Relaxed surfaces of Mn4Si2Cr (P4/nmm)

Miller indices refer to the conventional cell with roughly a = 3.7 Å, c = 13.3 Å. A slab's termination, or an adsorbate's site, needn't be the most stable one. Unless it was free, the lattice is the bulk crystal's, which may come from another functional.

A (001) slab (4 Cr, 16 Mn and 8 Si atoms), relaxed in RPBE:
28
Lattice="3.6911 0 0 0 3.6911 0 0 0 38.3142" pbc="T T F"
Mn 1.846 0 7.299
Si 0 1.846 7.547
Mn 0 0 9.152
Mn 1.846 1.846 9.152
Si 1.846 0 10.886
Cr 0 1.846 10.894
Mn 0 0 12.651
Mn 1.846 1.846 12.651
Cr 1.846 0 14.408
Si 0 1.846 14.41
Mn 0 0 16.14
Mn 1.846 1.846 16.14
Si 1.846 0 17.739
Mn 0 1.846 18.16
Mn 1.846 0 20.154
Si 0 1.846 20.575
Mn 0 0 22.174
Mn 1.846 1.846 22.174
Si 1.846 0 23.904
Cr 0 1.846 23.906
Mn 0 0 25.663
Mn 1.846 1.846 25.663
Cr 1.846 0 27.42
Si 0 1.846 27.428
Mn 0 0 29.162
Mn 1.846 1.846 29.162
Si 1.846 0 30.767
Mn 0 1.846 31.015

A (001) slab with C added as an adsorbate (1 C, 16 Cr, 64 Mn and 32 Si atoms, net moment 2.3 μB), relaxed in RPBE with the first 56 atoms held:
113
Lattice="7.3822 0 0 0 7.3822 0 0 0 38.3142" pbc="T T F"
Mn 1.846 0 6.049
Mn 5.537 0 6.049
Mn 1.846 3.691 6.049
Mn 5.537 3.691 6.049
Si 0 1.846 6.297
Si 3.691 1.846 6.297
Si 0 5.537 6.297
Si 3.691 5.537 6.297
Mn 0 0 7.902
Mn 3.691 0 7.902
Mn 1.846 1.846 7.902
Mn 5.537 1.846 7.902
Mn 0 3.691 7.902
Mn 3.691 3.691 7.902
Mn 1.846 5.537 7.902
Mn 5.537 5.537 7.902
Si 1.846 0 9.636
Si 5.537 0 9.636
Cr 0 1.846 9.644
Cr 3.691 1.846 9.644
Si 1.846 3.691 9.636
Si 5.537 3.691 9.636
Cr 0 5.537 9.644
Cr 3.691 5.537 9.644
Mn 0 0 11.401
Mn 3.691 0 11.401
Mn 1.846 1.846 11.401
Mn 5.537 1.846 11.401
Mn 0 3.691 11.401
Mn 3.691 3.691 11.401
Mn 1.846 5.537 11.401
Mn 5.537 5.537 11.401
Cr 1.846 0 13.158
Cr 5.537 0 13.158
Si 0 1.846 13.16
Si 3.691 1.846 13.16
Cr 1.846 3.691 13.158
Cr 5.537 3.691 13.158
Si 0 5.537 13.16
Si 3.691 5.537 13.16
Mn 0 0 14.89
Mn 3.691 0 14.89
Mn 1.846 1.846 14.89
Mn 5.537 1.846 14.89
Mn 0 3.691 14.89
Mn 3.691 3.691 14.89
Mn 1.846 5.537 14.89
Mn 5.537 5.537 14.89
Si 1.846 0 16.489
Si 5.537 0 16.489
Si 1.846 3.691 16.489
Si 5.537 3.691 16.489
Mn 0 1.846 16.91
Mn 3.691 1.846 16.91
Mn 0 5.537 16.91
Mn 3.691 5.537 16.91
Mn 1.847 0.009 18.906
Mn 5.536 0.009 18.906
Mn 1.844 3.7 18.907
Mn 5.538 3.7 18.907
Si 0 1.855 19.326
Si 3.691 1.855 19.326
Si 0 5.547 19.326
Si 3.691 5.547 19.326
Mn 0 0.012 20.925
Mn 3.691 0.012 20.927
Mn 1.845 1.859 20.927
Mn 5.537 1.859 20.927
Mn 0 3.703 20.928
Mn 3.691 3.703 20.921
Mn 1.845 5.548 20.927
Mn 5.537 5.548 20.927
Si 1.845 0.014 22.657
Si 5.538 0.014 22.657
Cr 0 1.86 22.663
Cr 3.691 1.863 22.658
Si 1.85 3.706 22.66
Si 5.532 3.706 22.66
Cr 3.691 5.549 22.658
Cr 0 5.552 22.663
Mn 0 0.017 24.428
Mn 3.691 0.017 24.407
Mn 1.844 1.859 24.417
Mn 5.538 1.859 24.417
Mn 0 3.708 24.411
Mn 3.691 3.708 24.437
Mn 1.844 5.556 24.417
Mn 5.538 5.556 24.417
Cr 1.843 0.019 26.189
Cr 5.539 0.019 26.189
Si 0 1.886 26.189
Si 3.691 1.863 26.177
Cr 1.833 3.71 26.178
Cr 5.549 3.71 26.178
Si 0 5.533 26.189
Si 3.691 5.556 26.177
Mn 0 0.019 27.863
Mn 3.691 0.019 27.903
Mn 1.843 1.888 27.933
Mn 5.54 1.888 27.933
Mn 3.691 3.71 27.92
Mn 1.843 5.533 27.933
Mn 5.54 5.533 27.933
Mn 0 3.71 28.007
Si 1.871 0.019 29.518
Si 5.511 0.019 29.518
Si 1.869 3.71 29.684
Si 5.513 3.71 29.684
Mn 0 1.748 29.808
Mn 3.691 1.903 29.809
Mn 3.691 5.518 29.809
Mn 0 5.673 29.808
C 0 3.71 30.119

A (001) slab with O added as an adsorbate (16 Cr, 64 Mn, 1 O and 32 Si atoms, net moment 0.5 μB), relaxed in RPBE with the first 56 atoms held:
113
Lattice="7.3822 0 0 0 7.3822 0 0 0 38.3142" pbc="T T F"
Mn 1.846 0 6.049
Mn 5.537 0 6.049
Mn 1.846 3.691 6.049
Mn 5.537 3.691 6.049
Si 0 1.846 6.297
Si 3.691 1.846 6.297
Si 0 5.537 6.297
Si 3.691 5.537 6.297
Mn 0 0 7.902
Mn 3.691 0 7.902
Mn 1.846 1.846 7.902
Mn 5.537 1.846 7.902
Mn 0 3.691 7.902
Mn 3.691 3.691 7.902
Mn 1.846 5.537 7.902
Mn 5.537 5.537 7.902
Si 1.846 0 9.636
Si 5.537 0 9.636
Cr 0 1.846 9.644
Cr 3.691 1.846 9.644
Si 1.846 3.691 9.636
Si 5.537 3.691 9.636
Cr 0 5.537 9.644
Cr 3.691 5.537 9.644
Mn 0 0 11.401
Mn 3.691 0 11.401
Mn 1.846 1.846 11.401
Mn 5.537 1.846 11.401
Mn 0 3.691 11.401
Mn 3.691 3.691 11.401
Mn 1.846 5.537 11.401
Mn 5.537 5.537 11.401
Cr 1.846 0 13.158
Cr 5.537 0 13.158
Si 0 1.846 13.16
Si 3.691 1.846 13.16
Cr 1.846 3.691 13.158
Cr 5.537 3.691 13.158
Si 0 5.537 13.16
Si 3.691 5.537 13.16
Mn 0 0 14.89
Mn 3.691 0 14.89
Mn 1.846 1.846 14.89
Mn 5.537 1.846 14.89
Mn 0 3.691 14.89
Mn 3.691 3.691 14.89
Mn 1.846 5.537 14.89
Mn 5.537 5.537 14.89
Si 1.846 0 16.489
Si 5.537 0 16.489
Si 1.846 3.691 16.489
Si 5.537 3.691 16.489
Mn 0 1.846 16.91
Mn 3.691 1.846 16.91
Mn 0 5.537 16.91
Mn 3.691 5.537 16.91
Mn 1.844 0 18.904
Mn 5.536 0 18.905
Mn 1.844 3.69 18.905
Mn 5.536 3.691 18.905
Si 3.691 1.844 19.326
Si 7.38 1.846 19.325
Si 0 5.535 19.326
Si 3.689 5.537 19.326
Mn 3.689 -0.001 20.926
Mn 7.381 0 20.922
Mn 1.843 1.845 20.922
Mn 5.536 1.845 20.927
Mn 3.689 3.691 20.923
Mn 7.381 3.69 20.927
Mn 1.844 5.537 20.926
Mn 5.535 5.537 20.923
Si 1.842 0.002 22.655
Cr 0.002 1.842 22.662
Cr 3.687 1.845 22.656
Si 1.846 3.688 22.654
Si 5.534 3.692 22.653
Cr 3.69 5.536 22.659
Cr 7.381 5.539 22.656
Si 5.538 7.38 22.654
Mn 3.686 -0.001 24.407
Mn 1.846 1.845 24.429
Mn 5.533 1.844 24.402
Mn 3.688 3.691 24.421
Mn 7.381 3.693 24.402
Mn 1.844 5.539 24.407
Mn 5.534 5.537 24.421
Mn 7.38 7.38 24.429
Cr 5.524 0 26.165
Si 3.697 1.833 26.182
Si 7.381 1.845 26.166
Cr 1.843 3.702 26.165
Cr 5.541 3.684 26.157
Si 0.011 5.529 26.182
Si 3.678 5.548 26.191
Cr 1.852 7.374 26.187
Mn 5.553 1.839 27.91
Mn 1.846 1.861 27.882
Mn 0.004 3.673 27.91
Mn 3.701 3.689 27.885
Mn 5.537 5.524 27.885
Mn 7.365 7.379 27.883
Mn 3.689 0.002 27.968
Mn 1.841 5.537 27.968
Si 1.836 0.008 29.451
Si 1.845 3.696 29.511
Si 5.562 3.664 29.511
Si 5.53 7.38 29.512
Mn 3.764 5.462 29.742
Mn 3.729 1.926 29.76
Mn 7.299 5.497 29.76
Mn 0.05 1.794 29.888
O 1.299 0.547 30.926

A (001) slab with O added as an adsorbate (16 Cr, 64 Mn, 1 O and 32 Si atoms, net moment 0.5 μB), relaxed in RPBE with the first 56 atoms held:
113
Lattice="7.3822 0 0 0 7.3822 0 0 0 38.3142" pbc="T T F"
Mn 1.846 0 6.049
Mn 5.537 0 6.049
Mn 1.846 3.691 6.049
Mn 5.537 3.691 6.049
Si 0 1.846 6.297
Si 3.691 1.846 6.297
Si 0 5.537 6.297
Si 3.691 5.537 6.297
Mn 0 0 7.902
Mn 3.691 0 7.902
Mn 1.846 1.846 7.902
Mn 5.537 1.846 7.902
Mn 0 3.691 7.902
Mn 3.691 3.691 7.902
Mn 1.846 5.537 7.902
Mn 5.537 5.537 7.902
Si 1.846 0 9.636
Si 5.537 0 9.636
Cr 0 1.846 9.644
Cr 3.691 1.846 9.644
Si 1.846 3.691 9.636
Si 5.537 3.691 9.636
Cr 0 5.537 9.644
Cr 3.691 5.537 9.644
Mn 0 0 11.401
Mn 3.691 0 11.401
Mn 1.846 1.846 11.401
Mn 5.537 1.846 11.401
Mn 0 3.691 11.401
Mn 3.691 3.691 11.401
Mn 1.846 5.537 11.401
Mn 5.537 5.537 11.401
Cr 1.846 0 13.158
Cr 5.537 0 13.158
Si 0 1.846 13.16
Si 3.691 1.846 13.16
Cr 1.846 3.691 13.158
Cr 5.537 3.691 13.158
Si 0 5.537 13.16
Si 3.691 5.537 13.16
Mn 0 0 14.89
Mn 3.691 0 14.89
Mn 1.846 1.846 14.89
Mn 5.537 1.846 14.89
Mn 0 3.691 14.89
Mn 3.691 3.691 14.89
Mn 1.846 5.537 14.89
Mn 5.537 5.537 14.89
Si 1.846 0 16.489
Si 5.537 0 16.489
Si 1.846 3.691 16.489
Si 5.537 3.691 16.489
Mn 0 1.846 16.91
Mn 3.691 1.846 16.91
Mn 0 5.537 16.91
Mn 3.691 5.537 16.91
Mn 1.846 0 18.904
Mn 5.536 0 18.905
Mn 1.845 3.691 18.906
Mn 5.537 3.691 18.905
Si 0 1.847 19.325
Si 3.691 1.844 19.326
Si 0 5.535 19.325
Si 3.691 5.539 19.326
Mn 0 0 20.919
Mn 3.69 0 20.928
Mn 1.844 1.844 20.924
Mn 5.537 1.845 20.925
Mn -0.001 3.691 20.929
Mn 3.691 3.691 20.923
Mn 1.844 5.538 20.924
Mn 5.537 5.538 20.925
Si 1.84 0 22.657
Si 5.541 0 22.657
Cr 0 1.839 22.66
Cr 3.69 1.844 22.657
Si 1.847 3.691 22.652
Si 5.534 3.691 22.652
Cr 0 5.544 22.66
Cr 3.69 5.538 22.657
Mn 3.687 0 24.407
Mn 7.379 0 24.448
Mn 1.845 1.845 24.415
Mn 5.534 1.844 24.415
Mn -0.001 3.691 24.389
Mn 3.689 3.691 24.419
Mn 1.845 5.537 24.415
Mn 5.534 5.538 24.415
Cr 1.856 0 26.187
Cr 5.516 0 26.176
Si 3.686 1.844 26.185
Si 0.01 1.87 26.173
Cr 1.843 3.691 26.162
Cr 5.548 3.691 26.161
Si 0.01 5.512 26.173
Si 3.686 5.539 26.185
Mn 7.363 0 27.815
Mn 3.687 0 27.934
Mn 1.846 1.868 27.936
Mn 5.554 1.87 27.896
Mn 3.7 3.691 27.893
Mn 1.846 5.514 27.936
Mn 5.554 5.512 27.896
Mn 0.015 3.691 27.968
Si 1.843 0 29.402
Si 5.499 0 29.449
Si 5.575 3.691 29.542
Si 1.841 3.691 29.561
Mn 3.75 1.936 29.734
Mn 3.75 5.446 29.734
Mn 7.357 1.739 29.872
Mn 7.357 5.643 29.872
O 1.038 0 30.865

A (001) slab (16 Cr, 64 Mn and 32 Si atoms), relaxed in RPBE with the first 56 atoms held:
112
Lattice="7.3822 0 0 0 7.3822 0 0 0 38.3142" pbc="T T F"
Mn 1.846 0 6.049
Mn 5.537 0 6.049
Mn 1.846 3.691 6.049
Mn 5.537 3.691 6.049
Si 0 1.846 6.297
Si 3.691 1.846 6.297
Si 0 5.537 6.297
Si 3.691 5.537 6.297
Mn 0 0 7.902
Mn 3.691 0 7.902
Mn 1.846 1.846 7.902
Mn 5.537 1.846 7.902
Mn 0 3.691 7.902
Mn 3.691 3.691 7.902
Mn 1.846 5.537 7.902
Mn 5.537 5.537 7.902
Si 1.846 0 9.636
Si 5.537 0 9.636
Cr 0 1.846 9.644
Cr 3.691 1.846 9.644
Si 1.846 3.691 9.636
Si 5.537 3.691 9.636
Cr 0 5.537 9.644
Cr 3.691 5.537 9.644
Mn 0 0 11.401
Mn 3.691 0 11.401
Mn 1.846 1.846 11.401
Mn 5.537 1.846 11.401
Mn 0 3.691 11.401
Mn 3.691 3.691 11.401
Mn 1.846 5.537 11.401
Mn 5.537 5.537 11.401
Cr 1.846 0 13.158
Cr 5.537 0 13.158
Si 0 1.846 13.16
Si 3.691 1.846 13.16
Cr 1.846 3.691 13.158
Cr 5.537 3.691 13.158
Si 0 5.537 13.16
Si 3.691 5.537 13.16
Mn 0 0 14.89
Mn 3.691 0 14.89
Mn 1.846 1.846 14.89
Mn 5.537 1.846 14.89
Mn 0 3.691 14.89
Mn 3.691 3.691 14.89
Mn 1.846 5.537 14.89
Mn 5.537 5.537 14.89
Si 1.846 0 16.489
Si 5.537 0 16.489
Si 1.846 3.691 16.489
Si 5.537 3.691 16.489
Mn 0 1.846 16.91
Mn 3.691 1.846 16.91
Mn 0 5.537 16.91
Mn 3.691 5.537 16.91
Mn 1.844 0 18.907
Mn 5.535 0 18.907
Mn 1.844 3.691 18.907
Mn 5.535 3.691 18.907
Si 3.69 1.845 19.327
Si 7.381 1.845 19.327
Si 3.69 5.536 19.327
Si 7.381 5.536 19.327
Mn 3.69 -0.001 20.928
Mn 7.381 -0.001 20.928
Mn 1.844 1.845 20.928
Mn 5.535 1.845 20.928
Mn 3.69 3.691 20.928
Mn 7.381 3.691 20.928
Mn 1.844 5.536 20.928
Mn 5.535 5.536 20.928
Si 1.844 -0.001 22.658
Si 5.536 -0.001 22.658
Cr 3.69 1.845 22.661
Cr 7.381 1.845 22.661
Si 1.844 3.69 22.658
Si 5.536 3.69 22.658
Cr 3.69 5.536 22.661
Cr 7.381 5.536 22.661
Mn 3.69 -0.001 24.417
Mn 7.381 -0.001 24.418
Mn 1.844 1.845 24.418
Mn 5.535 1.845 24.418
Mn 3.69 3.69 24.417
Mn 7.381 3.69 24.418
Mn 1.844 5.536 24.417
Mn 5.535 5.536 24.417
Si 3.69 1.845 26.182
Si 7.381 1.844 26.182
Cr 1.845 3.69 26.176
Cr 5.536 3.69 26.175
Si 3.69 5.535 26.183
Si 7.381 5.536 26.182
Cr 1.845 7.381 26.177
Cr 5.536 7.381 26.176
Mn 1.845 1.844 27.917
Mn 5.536 1.844 27.917
Mn -0.001 3.69 27.916
Mn 3.69 3.69 27.917
Mn 1.845 5.535 27.917
Mn 5.536 5.535 27.917
Mn -0.001 7.381 27.918
Mn 3.691 7.381 27.917
Si 1.844 3.689 29.521
Si 5.536 3.689 29.521
Si 1.845 7.381 29.521
Si 5.537 7.381 29.521
Mn 0 1.844 29.767
Mn 3.69 1.844 29.769
Mn 3.691 5.535 29.769
Mn 7.381 5.535 29.769
